Relaxed structures from a DFT study of Al on In's site at the I2 stacking fault on (0001) in InN (P63mc)

They can include metastable forms and reference structures, such as a clean host or a free molecule. Learned potentials proposed many of the starting structures, and made any amorphous part.

A guest at one site (AlIn95N96), relaxed in r2SCAN:
192
Lattice="10.6427 -6.1446 0 0 12.2892 0 -1.7738 -1.0241 22.9259" pbc="T T T"
N 0.001 0 2.149
N 5.322 -3.074 2.154
N 8.868 -3.072 2.154
N 3.548 0 2.151
N 7.095 0 2.152
N 1.774 3.072 2.151
N 5.322 3.072 2.152
N 8.871 3.072 2.157
N -0.001 6.146 2.154
N 3.548 6.144 2.151
N 7.096 6.146 2.157
N 1.774 9.215 2.154
In 3.548 -2.048 2.849
In 1.774 1.024 2.849
In 5.321 1.024 2.849
In 0.001 4.096 2.849
In 3.547 4.096 2.849
In 8.873 -5.121 2.852
In 7.094 -2.046 2.852
In 8.867 1.023 2.853
In 7.095 4.096 2.851
In 1.775 7.166 2.852
In 5.319 7.167 2.853
In 0.002 10.244 2.852
N 8.878 -5.121 5.024
N 3.548 -2.047 5.02
N 7.092 -2.041 5.024
N 1.777 1.026 5.017
N 5.318 1.026 5.017
N 8.861 1.023 5.025
N 0.001 4.096 5.019
N 3.548 4.092 5.017
N 7.094 4.096 5.021
N 1.778 7.162 5.024
N 5.317 7.162 5.025
N 0.004 10.248 5.024
In 5.32 -3.076 5.713
In 8.867 -3.069 5.713
In 0.013 0.007 5.733
In 3.548 0.002 5.719
In 7.083 0.007 5.733
In 1.776 3.071 5.719
In 5.32 3.071 5.72
In 8.872 3.076 5.713
In -0.004 6.145 5.713
In 3.548 6.13 5.733
In 7.1 6.145 5.713
In 1.776 9.213 5.713
N 5.319 -3.085 7.881
N 8.86 -3.063 7.881
N 0.032 0.018 7.911
N 3.548 -0.003 7.886
N 7.064 0.018 7.911
N 1.771 3.074 7.886
N 5.325 3.074 7.887
N 8.879 3.081 7.881
N -0.012 6.149 7.881
N 3.548 6.108 7.911
N 7.108 6.149 7.881
N 1.777 9.204 7.881
In 8.88 -5.112 8.581
In 3.548 -2.055 8.574
In 7.083 -2.043 8.581
In 1.808 1.044 8.63
In 5.288 1.044 8.63
In 8.859 1.033 8.58
In -0.006 4.1 8.574
In 3.548 4.057 8.63
In 7.102 4.1 8.574
In 1.772 7.155 8.581
In 5.324 7.155 8.58
In 0.013 10.246 8.581
N 3.548 -2.051 10.746
N -0.002 4.098 10.746
N 7.098 4.098 10.746
N 8.902 -5.106 10.756
N 7.066 -2.027 10.756
N 8.836 1.039 10.755
N 1.96 1.132 10.824
N 5.136 1.131 10.824
N 3.548 3.882 10.824
N 1.778 7.133 10.756
N 5.318 7.133 10.755
N 0.03 10.262 10.756
In 7.095 -4.096 11.445
In 1.806 -0.972 11.448
In 5.29 -0.972 11.448
In 8.865 -1.021 11.446
In 0.061 2.049 11.448
In 7.034 2.049 11.448
In 1.804 5.067 11.448
In 5.292 5.067 11.448
In 8.874 5.123 11.446
In 0 8.193 11.445
In 3.548 8.188 11.446
Al 3.548 2.048 11.458
N 3.548 2.048 13.395
N 7.095 -4.097 13.617
N 1.774 -1.016 13.618
N 5.321 -1.016 13.618
N 8.873 -1.026 13.618
N 0.007 2.044 13.618
N 7.088 2.044 13.618
N 1.781 5.116 13.618
N 5.315 5.116 13.618
N 8.865 5.118 13.618
N 0 8.193 13.617
N 3.548 8.197 13.618
In 5.321 -3.065 14.312
In 8.876 -3.076 14.312
In -0.005 -0.003 14.317
In 3.548 0.039 14.269
In 7.1 -0.003 14.317
In 1.807 3.053 14.269
In 5.288 3.053 14.268
In 8.862 3.068 14.312
In 0.006 6.14 14.312
In 3.548 6.15 14.317
In 7.089 6.14 14.312
In 1.774 9.224 14.312
N 3.547 0.016 16.445
N 1.788 3.064 16.445
N 5.307 3.064 16.445
N 5.321 -3.07 16.481
N 8.871 -3.073 16.481
N -0.001 -0.001 16.484
N 7.096 -0.001 16.483
N 8.866 3.071 16.481
N 0.002 6.143 16.481
N 3.547 6.146 16.483
N 7.093 6.143 16.481
N 1.774 9.219 16.481
In 7.095 -4.097 17.175
In 1.781 -1.018 17.164
In 5.314 -1.018 17.164
In 8.87 -1.025 17.177
In 3.548 2.048 17.184
In 0.009 2.051 17.163
In 7.086 2.051 17.164
In 1.776 5.111 17.164
In 5.319 5.111 17.164
In 8.868 5.12 17.177
In 0 8.192 17.175
In 3.547 8.193 17.177
N 7.095 -4.097 19.345
N 1.777 -1.023 19.336
N 5.318 -1.022 19.336
N 8.869 -1.024 19.346
N 3.548 2.048 19.348
N 7.091 2.05 19.336
N 0.003 2.05 19.336
N 1.774 5.116 19.336
N 5.321 5.116 19.336
N 8.869 5.12 19.346
N 0 8.192 19.345
N 3.548 8.192 19.346
In 5.321 -3.07 20.039
In 8.87 -3.074 20.039
In 0.002 0.001 20.034
In 3.547 -0.001 20.044
In 7.093 0.001 20.036
In 1.773 3.072 20.044
In 5.323 3.073 20.046
In 8.867 3.07 20.039
In 0.002 6.143 20.039
In 3.548 6.142 20.036
In 7.092 6.143 20.039
In 1.774 9.218 20.039
N 5.321 -3.072 22.21
N 8.869 -3.073 22.21
N 0.001 0 22.206
N 3.547 0 22.212
N 7.095 0.001 22.208
N 1.774 3.072 22.212
N 5.322 3.072 22.215
N 8.868 3.071 22.21
N 0 6.144 22.21
N 3.548 6.143 22.208
N 7.094 6.144 22.21
N 1.773 9.217 22.21
In 7.095 -4.097 22.908
In 1.773 -1.024 22.907
In 5.322 -1.024 22.908
In 8.868 -1.024 22.907
In -0.001 2.047 22.907
In 3.548 2.048 22.909
In 7.096 2.047 22.911
In 1.774 5.121 22.908
In 5.321 5.121 22.911
In 8.869 5.12 22.904
In 0 8.192 22.908
In 3.548 8.192 22.907

A guest at one site (AlIn95N96), relaxed in r2SCAN:
192
Lattice="10.6427 -6.1446 0 0 12.2892 0 -1.7738 -1.0241 22.9259" pbc="T T T"
N -0.001 -0.001 2.147
N 3.549 -0.001 2.148
N 1.774 3.074 2.148
N 5.317 -3.071 2.163
N 8.873 -3.075 2.165
N 7.092 0.003 2.163
N 5.318 3.07 2.167
N 8.874 3.074 2.163
N 0 6.14 2.163
N 3.549 6.14 2.163
N 7.099 6.148 2.163
N 1.774 9.222 2.165
In 1.774 1.024 2.834
In 8.878 -5.124 2.865
In 3.547 -2.039 2.865
In 7.096 -2.049 2.852
In 5.313 1.02 2.865
In 8.869 1.024 2.857
In 0.008 4.091 2.864
In 3.54 4.091 2.865
In 7.095 4.096 2.852
In 1.774 7.169 2.852
In 5.322 7.169 2.857
In 0.001 10.25 2.865
N 8.89 -5.129 5.039
N 3.546 -2.027 5.039
N 7.097 -2.049 5.021
N 1.775 1.024 4.986
N 5.303 1.016 5.039
N 8.87 1.024 5.029
N 0.018 4.083 5.039
N 3.532 4.083 5.039
N 7.096 4.096 5.021
N 1.775 7.169 5.021
N 5.322 7.169 5.029
N 0.004 10.262 5.039
In 5.318 -3.066 5.717
In 8.87 -3.072 5.715
In 7.089 0.001 5.717
In 5.323 3.072 5.715
In 8.875 3.078 5.717
In 0.004 6.137 5.716
In 3.546 6.138 5.717
In 7.104 6.146 5.717
In 1.775 9.217 5.715
In 0.035 0.02 5.759
In 3.514 0.02 5.759
In 1.775 3.033 5.759
N 5.297 -3.05 7.885
N 8.869 -3.071 7.88
N 7.064 0.011 7.885
N 0.187 0.107 7.947
N 3.364 0.107 7.947
N 1.775 2.858 7.947
N 5.325 3.073 7.88
N 8.897 3.095 7.885
N 0.008 6.111 7.885
N 3.543 6.11 7.885
N 7.13 6.156 7.885
N 1.776 9.215 7.88
In 8.931 -5.122 8.569
In 3.52 -1.996 8.569
In 7.094 -2.047 8.575
Al 1.775 1.024 8.576
In 5.263 1.023 8.569
In 8.871 1.024 8.566
In 0.033 4.045 8.569
In 3.518 4.044 8.569
In 7.099 4.098 8.575
In 1.775 7.166 8.575
In 5.323 7.168 8.567
In 0.031 10.294 8.569
N 1.775 1.024 10.516
N 8.878 -5.127 10.739
N 7.102 -2.052 10.746
N 3.551 -2.039 10.739
N 5.316 1.018 10.739
N 8.87 1.024 10.739
N 0.01 4.093 10.739
N 3.54 4.093 10.739
N 7.091 4.093 10.746
N 1.775 7.175 10.746
N 5.323 7.168 10.739
N 0 10.25 10.739
In 7.104 -4.103 11.439
In 1.775 -0.987 11.39
In 5.328 -1.027 11.446
In 8.88 -1.028 11.439
In 0.034 2.029 11.39
In 3.516 2.029 11.39
In 7.089 2.041 11.439
In 1.775 5.126 11.446
In 5.313 5.117 11.439
In 8.865 5.117 11.446
In -0.001 8.202 11.439
In 3.551 8.202 11.439
N 7.1 -4.101 13.614
N 1.774 -1.007 13.573
N 5.325 -1.026 13.619
N 8.875 -1.026 13.614
N 0.016 2.039 13.573
N 3.533 2.039 13.573
N 7.091 2.043 13.614
N 1.774 5.124 13.619
N 5.316 5.119 13.614
N 8.866 5.118 13.619
N -0.001 8.198 13.614
N 3.55 8.198 13.614
In 5.327 -3.074 14.316
In 8.884 -3.081 14.298
In 0.001 0 14.304
In 3.547 0 14.304
In 7.1 -0.004 14.317
In 1.774 3.071 14.304
In 5.308 3.064 14.297
In 8.864 3.07 14.317
In 0.002 6.15 14.316
In 3.547 6.15 14.317
In 7.091 6.14 14.317
In 1.774 9.233 14.298
N 5.323 -3.073 16.485
N 8.874 -3.075 16.471
N 0.001 0 16.475
N 3.547 0 16.475
N 7.096 -0.002 16.486
N 1.774 3.071 16.475
N 5.316 3.069 16.47
N 8.866 3.071 16.486
N 0 6.146 16.485
N 3.547 6.146 16.486
N 7.093 6.143 16.486
N 1.774 9.222 16.471
In 7.098 -4.096 17.176
In 1.774 -1.022 17.178
In 5.32 -1.024 17.178
In 8.871 -1.027 17.177
In 0.002 2.047 17.178
In 3.546 2.047 17.178
In 7.09 2.048 17.177
In 1.773 5.119 17.178
In 5.319 5.116 17.177
In 8.87 5.121 17.176
In 0.002 8.195 17.176
In 3.546 8.196 17.177
N 7.095 -4.095 19.347
N 1.774 -1.024 19.347
N 5.321 -1.024 19.349
N 8.869 -1.024 19.349
N 0 2.049 19.347
N 3.548 2.048 19.347
N 7.092 2.048 19.349
N 1.773 5.12 19.349
N 5.32 5.118 19.349
N 8.869 5.12 19.347
N 0.001 8.192 19.347
N 3.547 8.193 19.349
In 5.321 -3.073 20.048
In 8.868 -3.072 20.046
In 0 0 20.044
In 3.548 0.001 20.046
In 7.095 0 20.047
In 1.774 3.073 20.046
In 8.868 3.071 20.042
In 0 6.145 20.048
In 3.547 6.145 20.047
In 7.093 6.145 20.042
In 1.773 9.216 20.046
In 5.32 3.072 20.051
N 5.321 -3.073 22.221
N 8.867 -3.072 22.215
N 0 0 22.213
N 3.548 0.002 22.215
N 7.095 0 22.219
N 1.775 3.072 22.215
N 5.321 3.072 22.223
N 8.869 3.07 22.213
N 0 6.145 22.221
N 3.547 6.145 22.219
N 7.093 6.146 22.213
N 1.773 9.215 22.215
In 7.096 -4.098 22.918
In 1.775 -1.025 22.907
In 5.32 -1.023 22.917
In 8.868 -1.026 22.917
In 0 2.05 22.907
In 3.546 2.047 22.92
In 7.097 2.048 22.917
In 1.774 5.119 22.917
In 5.322 5.122 22.917
In 8.867 5.119 22.906
In -0.001 8.194 22.918
In 3.545 8.193 22.917

A guest at one site (AlIn95N96), relaxed in r2SCAN:
192
Lattice="10.6427 -6.1446 0 0 12.2892 0 -1.7738 -1.0241 22.9259" pbc="T T T"
N 5.32 -3.072 2.145
N 8.87 -3.073 2.144
N 3.548 0 2.15
N 7.095 0.001 2.148
N 1.775 3.072 2.15
N 5.322 3.072 2.143
N 8.871 3.073 2.145
N 0.001 6.143 2.145
N 3.549 6.143 2.148
N 7.097 6.146 2.145
N 1.774 9.217 2.143
N 0.001 0 2.15
In 8.869 -5.12 2.846
In 3.547 -2.049 2.845
In 7.096 -2.049 2.842
In 1.774 1.024 2.848
In 5.322 1.026 2.846
In 8.871 1.024 2.843
In 0 4.095 2.845
In 3.55 4.095 2.846
In 7.097 4.097 2.841
In 1.773 7.169 2.842
In 5.323 7.169 2.843
In 0.001 10.24 2.846
N 8.87 -5.12 5.016
N 7.095 -2.05 5.014
N 3.546 -2.047 5.014
N 1.774 1.024 5.018
N 5.321 1.027 5.017
N 8.872 1.024 5.014
N 0.001 4.093 5.014
N 3.55 4.094 5.017
N 7.098 4.098 5.012
N 1.772 7.169 5.014
N 5.323 7.171 5.014
N 0.001 10.241 5.016
In 5.318 -3.07 5.714
In 8.869 -3.073 5.715
In 0.001 0 5.715
In 3.548 0 5.715
In 7.096 0 5.706
In 1.775 3.072 5.715
In 5.327 3.075 5.716
In 8.87 3.073 5.713
In 0.001 6.14 5.714
In 3.548 6.145 5.706
In 7.096 6.145 5.713
In 1.774 9.217 5.715
N 5.31 -3.065 7.886
N 8.867 -3.073 7.885
N 0.001 0 7.885
N 3.549 0.003 7.886
N 7.096 0 7.874
N 1.777 3.071 7.886
N 5.335 3.08 7.887
N 8.872 3.071 7.884
N 0.001 6.13 7.886
N 3.548 6.145 7.874
N 7.096 6.147 7.884
N 1.772 9.215 7.885
In 8.871 -5.121 8.588
In 3.536 -2.041 8.599
In 7.091 -2.046 8.576
In 1.774 1.023 8.588
In 5.327 1.028 8.576
In 8.871 1.018 8.575
In 0.001 4.082 8.599
In 3.554 4.099 8.576
In 7.109 4.104 8.599
In 1.774 7.163 8.576
In 5.318 7.172 8.576
In 0.001 10.242 8.588
N 8.871 1.011 10.75
N 5.311 7.177 10.75
N 8.867 -5.119 10.76
N 3.517 -2.03 10.783
N 7.083 -2.043 10.75
N 1.777 1.026 10.761
N 5.333 1.032 10.75
N 0.001 4.06 10.783
N 3.561 4.102 10.75
N 7.127 4.115 10.783
N 1.773 7.155 10.75
N 0.001 10.238 10.76
In 7.088 -4.092 11.448
In 3.556 2.053 11.448
In 0.001 8.184 11.448
In 1.741 -1.005 11.51
In 5.311 -1.015 11.458
In 8.867 -1.038 11.458
In 0.001 2.009 11.51
In 7.109 2.053 11.458
In 1.777 5.106 11.458
In 5.333 5.13 11.458
In 8.903 5.14 11.51
In 3.535 8.198 11.458
N 7.09 -4.093 13.619
N 8.872 -1.062 13.633
N 5.288 -1.008 13.633
N 3.554 2.052 13.619
N 7.127 2.069 13.633
N 1.771 5.083 13.633
N 5.356 5.137 13.633
N 0.001 8.185 13.619
N 3.517 8.214 13.633
N 1.59 -0.918 13.705
N 0 1.835 13.705
N 9.054 5.227 13.705
In 5.314 -3.068 14.32
In 8.894 -3.128 14.322
Al 0 0 14.338
In 3.488 0.006 14.322
In 7.096 0 14.32
In 1.75 3.017 14.322
In 5.329 3.076 14.32
In 8.905 3.121 14.322
In 0 6.136 14.32
In 3.548 6.144 14.32
In 7.156 6.151 14.322
In 1.739 9.265 14.322
N 0.001 0 16.271
N 5.319 -3.071 16.485
N 8.871 -3.08 16.485
N 3.541 0.002 16.485
N 7.096 0 16.485
N 1.773 3.064 16.485
N 5.325 3.074 16.485
N 8.875 3.077 16.485
N 0 6.141 16.485
N 3.548 6.144 16.485
N 7.103 6.147 16.485
N 1.769 9.222 16.485
In 1.741 -1.005 17.131
In 0.001 2.009 17.131
In 8.903 5.14 17.131
In 7.092 -4.094 17.178
In 5.315 -1.021 17.174
In 8.87 -1.032 17.174
In 3.552 2.05 17.178
In 7.102 2.052 17.174
In 1.774 5.113 17.174
In 5.329 5.124 17.174
In 0.001 8.188 17.178
In 3.542 8.197 17.174
N 7.095 -4.096 19.345
N 1.761 -1.016 19.309
N 5.32 -1.023 19.343
N 8.87 -1.027 19.344
N 0.001 2.032 19.309
N 3.549 2.049 19.345
N 7.098 2.049 19.343
N 1.774 5.118 19.343
N 5.324 5.121 19.343
N 8.883 5.128 19.309
N 0.001 8.191 19.345
N 3.546 8.194 19.344
In 5.321 -3.072 20.039
In 8.877 -3.079 20.026
In 0.001 0 20.046
In 3.539 -0.003 20.026
In 7.096 0 20.037
In 1.767 3.066 20.026
In 5.323 3.073 20.039
In 8.871 3.081 20.026
In 0.001 6.143 20.039
In 3.548 6.144 20.037
In 7.105 6.141 20.026
In 1.773 9.226 20.026
N 5.322 -3.072 22.209
N 8.873 -3.075 22.199
N 0.001 0 22.211
N 3.545 -0.002 22.199
N 7.096 0 22.207
N 1.771 3.07 22.199
N 5.322 3.072 22.208
N 8.87 3.076 22.198
N 0.001 6.145 22.209
N 3.548 6.144 22.207
N 7.1 6.142 22.198
N 1.774 9.221 22.199
In 7.098 -4.098 22.897
In 1.775 -1.025 22.907
In 5.32 -1.023 22.902
In 8.869 -1.027 22.9
In 0.001 2.049 22.907
In 3.546 2.047 22.897
In 7.098 2.049 22.9
In 1.775 5.118 22.902
In 5.324 5.122 22.9
In 8.869 5.12 22.907
In 0 8.195 22.897
In 3.546 8.194 22.9

A guest at one site (AlIn95N96), relaxed in r2SCAN:
192
Lattice="10.6427 -6.1446 0 0 12.2892 0 -1.7738 -1.0241 22.9259" pbc="T T T"
In 8.87 -3.082 0.003
In 3.539 0.004 0.003
In 1.773 3.063 0.003
In 8.877 3.078 0.003
In 7.104 6.149 0.003
In 1.766 9.223 0.003
N 0 0.001 2.128
N 5.323 -3.072 2.158
N 8.872 -3.093 2.177
N 3.528 0.009 2.178
N 7.096 0.001 2.167
N 1.771 3.051 2.178
N 5.321 3.072 2.159
N 8.887 3.086 2.177
N 0 6.146 2.158
N 3.548 6.145 2.167
N 7.116 6.153 2.177
N 1.757 9.231 2.177
In 3.549 -2.048 2.85
In 0 4.098 2.85
In 7.094 4.096 2.85
In 8.903 -5.139 2.9
In 7.101 -2.054 2.855
In 1.74 1.005 2.9
In 5.314 1.023 2.855
In 8.872 1.032 2.855
In 3.542 4.091 2.855
In 1.772 7.177 2.855
In 5.33 7.167 2.855
In 0 10.281 2.9
N 3.554 -2.051 5.014
N 7.124 -2.07 5.024
N 5.288 1.011 5.024
N 8.875 1.061 5.024
N 0 4.104 5.014
N 3.519 4.074 5.024
N 7.089 4.094 5.014
N 1.769 7.205 5.024
N 5.356 7.156 5.024
N 9.054 -5.226 5.089
N 1.59 0.918 5.089
N 0 10.455 5.089
In 5.327 -3.075 5.709
In 8.903 -3.12 5.704
Al 0 0.001 5.718
In 3.489 -0.005 5.704
In 7.096 0.001 5.702
In 1.74 3.024 5.704
In 5.316 3.07 5.709
In 8.894 3.127 5.704
In 3.548 6.145 5.702
In 7.155 6.14 5.704
In 0 6.152 5.709
In 1.749 9.272 5.704
N 0 0.001 7.652
N 5.326 -3.074 7.874
N 8.876 -3.076 7.868
N 3.541 -0.003 7.868
N 7.096 0.001 7.868
N 1.767 3.068 7.868
N 5.318 3.071 7.874
N 8.87 3.081 7.868
N 0 6.15 7.874
N 3.548 6.145 7.868
N 7.103 6.142 7.868
N 1.774 9.226 7.868
In 8.902 -5.139 8.515
In 1.741 1.006 8.515
In 0 10.279 8.515
In 7.104 -2.051 8.562
In 3.552 -2.05 8.568
In 5.315 1.019 8.562
In 8.868 1.034 8.562
In 0 4.101 8.568
In 3.539 4.094 8.562
In 7.092 4.095 8.568
In 1.776 7.178 8.562
In 5.329 7.163 8.562
N 8.884 -5.128 10.698
N 3.551 -2.05 10.741
N 7.101 -2.049 10.737
N 1.759 1.016 10.698
N 5.317 1.02 10.737
N 8.868 1.031 10.737
N 0 4.101 10.741
N 3.542 4.095 10.737
N 7.092 4.095 10.741
N 1.776 7.175 10.737
N 5.326 7.165 10.737
N 0 10.259 10.698
In 7.109 -4.104 11.424
In 1.774 -1.023 11.43
In 5.326 -1.027 11.443
In 8.87 -1.017 11.443
In 0 2.048 11.43
In 3.533 2.04 11.423
In 7.09 2.047 11.443
In 1.773 5.127 11.444
In 5.317 5.117 11.443
In 8.87 5.121 11.43
In 0 8.209 11.424
In 3.554 8.191 11.443
N 7.101 -4.099 13.603
N 1.773 -1.023 13.607
N 5.323 -1.026 13.619
N 8.87 -1.021 13.618
N 0 2.048 13.607
N 3.541 2.045 13.603
N 7.092 2.047 13.618
N 1.773 5.123 13.619
N 5.319 5.119 13.618
N 8.87 5.121 13.607
N 0 8.2 13.603
N 3.55 8.192 13.618
In 5.327 -3.076 14.315
In 8.871 -3.071 14.314
In 0 0.001 14.313
In 3.547 -0.001 14.315
In 7.095 0 14.322
In 1.772 3.073 14.315
In 5.314 3.069 14.314
In 8.868 3.074 14.314
In 3.547 6.145 14.322
In 7.095 6.144 14.314
In 0 6.152 14.315
In 1.775 9.218 14.314
N 5.322 -3.073 16.487
N 8.869 -3.071 16.484
N 0.001 0.001 16.484
N 3.548 0.001 16.486
N 7.095 -0.001 16.492
N 1.774 3.073 16.486
N 5.318 3.071 16.485
N 8.869 3.072 16.484
N -0.001 6.146 16.487
N 3.546 6.146 16.492
N 7.094 6.145 16.484
N 1.775 9.217 16.484
In 7.097 -4.096 17.183
In 1.774 -1.024 17.182
In 5.321 -1.025 17.186
In 8.87 -1.024 17.187
In 0 2.049 17.182
In 3.546 2.048 17.189
In 7.093 2.049 17.182
In 1.772 5.121 17.186
In 5.321 5.119 17.182
In 8.869 5.121 17.18
In 0.001 8.194 17.183
In 3.548 8.194 17.187
N 8.869 5.121 19.35
N 7.096 -4.094 19.353
N 1.775 -1.025 19.352
N 5.321 -1.024 19.358
N 8.869 -1.024 19.36
N 3.547 2.048 19.361
N 7.093 2.049 19.352
N -0.001 2.05 19.352
N 1.773 5.121 19.358
N 5.32 5.119 19.352
N 0.002 8.193 19.353
N 3.547 8.194 19.36
In 0.001 0.001 20.045
In 8.869 3.071 20.045
In 7.094 6.145 20.045
In 5.324 -3.073 20.055
In 8.869 -3.074 20.057
In 3.546 -0.002 20.055
In 7.094 0.002 20.054
In 1.771 3.072 20.055
In 5.323 3.073 20.057
In 0.001 6.147 20.055
In 3.549 6.143 20.054
In 1.772 9.218 20.057
N 5.326 -3.074 22.227
N 8.869 -3.076 22.23
N 0.001 0.001 22.212
N 3.544 -0.003 22.227
N 7.094 0.005 22.226
N 1.769 3.071 22.227
N 5.325 3.075 22.23
N 8.869 3.072 22.212
N 0.001 6.15 22.227
N 3.551 6.141 22.226
N 7.094 6.145 22.212
N 1.77 9.219 22.23
In 3.548 -4.096 22.915
In 5.322 -1.024 22.92
In 3.548 2.049 22.915
In -1.774 5.121 22.915
In 1.774 5.121 22.92
In 8.869 5.121 22.9

A guest at one site (AlIn95N96), relaxed in r2SCAN:
192
Lattice="10.6427 -6.1446 0 0 12.2892 0 -1.7738 -1.0241 22.9259" pbc="T T T"
N 5.32 -3.071 2.142
N 8.869 -3.071 2.143
N 0.015 0.008 2.107
N 3.535 0.008 2.107
N 7.094 0.001 2.142
N 1.775 3.057 2.107
N 5.323 3.073 2.143
N 8.872 3.074 2.142
N 0.001 6.142 2.142
N 3.548 6.142 2.142
N 7.098 6.146 2.142
N 1.775 9.216 2.143
In 8.879 -5.123 2.824
In 3.547 -2.038 2.824
In 7.095 -2.047 2.837
In 1.775 1.024 2.844
In 5.313 1.021 2.824
In 8.869 1.024 2.836
In 0.008 4.09 2.824
In 3.541 4.09 2.824
In 7.096 4.097 2.837
In 1.775 7.168 2.837
In 5.322 7.169 2.836
In 0.003 10.251 2.824
N 8.873 -5.122 4.997
N 3.548 -2.044 4.997
N 7.096 -2.047 5.006
N 1.774 1.025 5.01
N 5.318 1.023 4.997
N 8.869 1.024 5.006
N 0.004 4.095 4.997
N 3.544 4.095 4.997
N 7.095 4.096 5.006
N 1.774 7.169 5.006
N 5.321 7.169 5.006
N 0 10.245 4.997
In 5.32 -3.071 5.699
In 8.871 -3.072 5.696
In 0 0 5.704
In 3.549 0 5.705
In 7.093 0.002 5.701
In 1.774 3.074 5.705
In 5.319 3.071 5.696
In 8.871 3.074 5.698
In 0 6.143 5.699
In 3.548 6.143 5.701
In 7.097 6.146 5.698
In 1.775 9.22 5.696
N 5.322 -3.072 7.87
N 8.87 -3.071 7.867
N 0 0.001 7.873
N 3.549 0 7.874
N 7.094 0.002 7.872
N 1.774 3.074 7.874
N 5.32 3.072 7.868
N 8.87 3.073 7.869
N 0 6.146 7.87
N 3.548 6.144 7.872
N 7.095 6.146 7.869
N 1.775 9.218 7.867
In 8.868 -5.118 8.57
In 3.549 -2.049 8.571
In 7.095 -2.048 8.571
In 1.775 1.025 8.572
In 5.322 1.026 8.575
In 8.869 1.025 8.572
In -0.001 4.099 8.571
In 3.549 4.097 8.575
In 7.094 4.096 8.567
In 1.774 7.17 8.571
In 5.322 7.169 8.572
In 0.001 10.24 8.57
N 8.868 -5.119 10.745
N 3.55 -2.049 10.747
N 7.094 -2.048 10.749
N 1.775 1.025 10.747
N 0 4.1 10.747
N 7.093 4.096 10.744
N 1.773 7.169 10.749
N 0.001 10.24 10.745
N 5.321 1.026 10.752
N 8.87 1.024 10.75
N 3.549 4.096 10.752
N 5.322 7.17 10.75
In 1.775 -1.025 11.448
In 0 2.051 11.448
In 8.867 5.12 11.446
In 7.096 -4.096 11.459
In 5.321 -1.023 11.457
In 8.868 -1.025 11.457
In 3.546 2.048 11.461
In 7.097 2.05 11.457
In 1.774 5.12 11.457
In 5.323 5.122 11.457
In 0 8.195 11.459
In 3.546 8.193 11.457
N 7.099 -4.098 13.638
N 1.775 -1.025 13.62
N 5.318 -1.021 13.635
N 8.868 -1.028 13.635
N 0 2.05 13.62
N 3.544 2.046 13.639
N 7.1 2.05 13.635
N 1.775 5.116 13.635
N 5.325 5.124 13.635
N 8.868 5.12 13.619
N 0 8.198 13.638
N 3.544 8.194 13.635
In 5.322 -3.072 14.33
In 8.877 -3.077 14.342
In 0 0 14.314
In 3.539 -0.004 14.343
In 7.095 0 14.334
In 1.766 3.067 14.343
In 5.321 3.072 14.33
In 8.87 3.082 14.342
In 0 6.145 14.33
In 3.548 6.145 14.334
In 7.104 6.141 14.342
In 1.773 9.226 14.342
N 5.321 -3.072 16.499
N 8.887 -3.086 16.517
N 0 0 16.467
N 3.528 -0.008 16.517
N 7.096 0 16.506
N 1.757 3.059 16.517
N 5.323 3.073 16.499
N 8.873 3.094 16.516
N 0.001 6.144 16.499
N 3.548 6.144 16.506
N 7.116 6.136 16.516
N 1.771 9.238 16.517
In 7.095 -4.096 17.19
In 1.74 -1.005 17.239
In 5.314 -1.022 17.195
In 8.872 -1.032 17.194
In 0.001 2.009 17.239
In 3.549 2.049 17.19
In 7.102 2.054 17.194
In 1.772 5.113 17.195
In 5.33 5.122 17.194
In 8.903 5.14 17.239
In 0.001 8.192 17.19
In 3.543 8.199 17.194
N 7.091 -4.093 19.354
N 8.875 -1.06 19.364
N 5.289 -1.011 19.364
N 1.591 -0.918 19.428
N 0.001 1.835 19.428
N 3.554 2.051 19.354
N 7.125 2.071 19.364
N 1.77 5.084 19.364
N 5.356 5.134 19.364
N 9.055 5.227 19.428
N 0.001 8.186 19.354
N 3.52 8.215 19.364
In 5.317 -3.069 20.048
In 8.896 -3.126 20.044
In 3.489 0.005 20.044
In 7.096 0 20.042
In 1.749 3.018 20.044
In 5.328 3.075 20.048
In 8.904 3.121 20.044
In 0.001 6.138 20.047
In 3.549 6.144 20.042
In 7.156 6.149 20.044
In 1.741 9.266 20.044
Al 0.001 0 20.058
N 0.001 0 21.991
N 5.32 -3.071 22.212
N 8.872 -3.08 22.209
N 3.541 0.002 22.209
N 7.096 0 22.209
N 1.773 3.065 22.208
N 5.325 3.074 22.212
N 8.875 3.078 22.209
N 0.001 6.141 22.212
N 3.549 6.144 22.209
N 7.104 6.146 22.209
N 1.769 9.222 22.209
In 7.093 -4.095 22.902
In -1.739 -1.005 22.855
In 1.741 -1.005 22.855
In 5.316 -1.02 22.898
In 8.87 -1.032 22.898
In 0.001 2.009 22.855
In 3.551 2.05 22.902
In 7.103 2.052 22.898
In 1.775 5.113 22.898
In 5.329 5.124 22.898
In 0.001 8.189 22.902
In 3.542 8.196 22.898
